Relaxed structures from a DFT study of an adlayer of atomic Mo on Si-terminated Mo3Si(110)

They can include metastable forms and reference structures, such as a clean host or a free molecule. Learned potentials proposed many of the starting structures, and made any amorphous part.

A slab (Mo73Si24), relaxed in rev-vdW-DF2 with the first 32 atoms held:
97
Lattice="11.9807 0 0 -3.9936 11.2955 0 0 0 22.5" pbc="T T F"
Si 5.99 0 6
Si 9.984 1.412 6
Si 1.997 2.824 6
Si 5.99 4.236 6
Si -1.997 5.648 6
Si 1.997 7.06 6
Si 5.99 8.472 6
Si -1.997 9.884 6
Mo 0.499 0.706 6.865
Mo 3.494 0.706 6.865
Mo -0.499 3.53 6.865
Mo 8.486 3.53 6.865
Mo 4.493 6.354 6.865
Mo 7.488 6.354 6.865
Mo 0.499 9.178 6.865
Mo 3.494 9.178 6.865
Mo 7.987 0.706 7.729
Mo 5.99 2.118 7.729
Mo 3.994 3.53 7.729
Mo 1.997 4.942 7.729
Mo 0 6.354 7.729
Mo -1.997 7.766 7.729
Mo 7.987 9.178 7.729
Mo 5.99 10.589 7.729
Mo 1.498 2.118 8.594
Mo 10.483 2.118 8.594
Mo 6.489 4.942 8.594
Mo 9.485 4.942 8.594
Mo 2.496 7.766 8.594
Mo 5.491 7.766 8.594
Mo -1.498 10.589 8.594
Mo 1.498 10.589 8.594
Si 0.009 0.012 9.429
Si 3.987 1.405 9.439
Si 7.994 2.83 9.428
Si -0.001 4.226 9.431
Si 4.002 5.655 9.446
Si 7.973 7.04 9.432
Si 0.003 8.48 9.428
Si 3.986 9.867 9.442
Mo 6.512 0.723 10.318
Mo 9.464 0.678 10.31
Mo 5.484 3.497 10.34
Mo 2.534 3.567 10.337
Mo 1.472 6.331 10.322
Mo -1.481 6.382 10.324
Mo -2.509 9.149 10.308
Mo 6.498 9.194 10.33
Mo 2.001 0.715 11.187
Mo 0.01 2.12 11.172
Mo 9.984 3.523 11.176
Mo 7.986 4.925 11.172
Mo 5.986 6.348 11.206
Mo 3.983 7.763 11.196
Mo 1.975 9.171 11.156
Mo -0.004 10.589 11.195
Mo 7.522 2.125 12.049
Mo 8.448 7.749 12.026
Mo 7.533 10.628 12.002
Mo 4.481 2.062 12.076
Mo 0.465 4.894 12.055
Mo 3.547 4.99 12.097
Mo -0.492 7.816 12.067
Mo 4.494 10.58 12.063
Si 10.024 1.397 12.863
Si 2.021 2.83 12.861
Si 5.992 4.237 12.889
Si -1.994 5.639 12.851
Si 1.968 7.011 12.857
Si 5.952 8.468 12.906
Si -2.018 9.899 12.87
Si 1.982 11.286 12.861
Mo 3.276 9.088 13.745
Mo 7.49 6.258 13.785
Mo 0.494 0.796 13.884
Mo -0.512 3.498 13.893
Mo 8.548 3.555 13.856
Mo 3.437 0.667 13.954
Mo 0.442 9.217 13.963
Mo 4.561 6.466 14.126
Mo 7.853 9.274 14.443
Mo 8.258 0.512 14.492
Mo 6.077 2.015 14.503
Mo 4.07 3.526 14.489
Mo 2.02 4.93 14.488
Mo -0.039 6.357 14.481
Mo -2.052 7.732 14.499
Mo 1.655 2.287 15.348
Mo 2.45 7.509 15.349
Mo 5.223 9.412 15.251
Mo 1.661 10.768 15.339
Mo 10.162 2.037 15.417
Mo 6.517 4.626 15.41
Mo 9.571 5.08 15.381
Mo -1.756 10.4 15.355
Mo 6.302 7.191 15.799
Mo 7.015 11.107 15.902
